Relaxed surfaces of Zr2Ir3Si4 (Cmce)

Miller indices refer to the conventional cell with roughly a = 5.5 Å, b = 14.2 Å, c = 6.9 Å. A slab's termination, or an adsorbate's site, needn't be the most stable one. Unless it was free, the lattice is the bulk crystal's, which may come from another functional.

A (110) slab (18 Ir, 24 Si and 12 Zr atoms), relaxed in PBEsol with the first 22 atoms held:
54
Lattice="6.9456 0 0 0 7.6217 0 0 0 29.653" pbc="T T F"
Si 3.298 3.338 11.908
Si 1.736 7.273 11.956
Si 5.209 1.327 12.599
Si 6.77 5.262 12.646
Zr 4.164 6.313 13.05
Ir 5.209 3.57 13.459
Ir 0 0 13.552
Ir 1.736 4.052 13.644
Zr 2.782 1.309 14.054
Si 0.175 2.36 14.458
Si 1.736 6.295 14.505
Si 5.209 0.349 15.148
Si 3.648 4.283 15.196
Zr 6.255 5.335 15.599
Ir 5.209 2.592 16.009
Ir 3.473 6.643 16.101
Ir 1.736 3.074 16.194
Zr 0.691 0.331 16.603
Si 3.298 1.382 17.007
Si 1.736 5.317 17.054
Si 6.77 3.305 17.745
Si 5.209 6.992 17.697
Si 5.107 3.189 7.646
Si 6.796 6.985 7.807
Zr 4.288 0.556 8.124
Ir 4.964 5.458 8.35
Ir 6.942 1.85 8.502
Ir 1.929 6.03 8.51
Si 0.153 4.359 8.976
Zr 2.817 3.377 9.1
Si 1.81 0.641 9.282
Si 5.295 2.245 10.115
Si 3.644 6.162 10.217
Zr 6.276 7.192 10.548
Ir 5.34 4.488 10.891
Ir 3.466 0.967 10.995
Ir 1.569 5.018 11.041
Zr 0.707 2.271 11.513
Zr 4.179 4.372 18.14
Ir 5.041 1.626 18.612
Ir 6.938 5.676 18.658
Ir 1.867 2.155 18.762
Zr 2.804 7.073 19.105
Si 0.171 0.482 19.436
Si 1.822 4.399 19.538
Si 5.283 6.003 20.371
Zr 6.29 3.266 20.553
Si 3.626 2.285 20.677
Ir 5.402 0.613 21.143
Ir 3.469 4.793 21.151
Ir 1.492 1.186 21.303
Zr 0.815 6.088 21.529
Si 3.323 7.28 21.846
Si 1.634 3.455 22.007
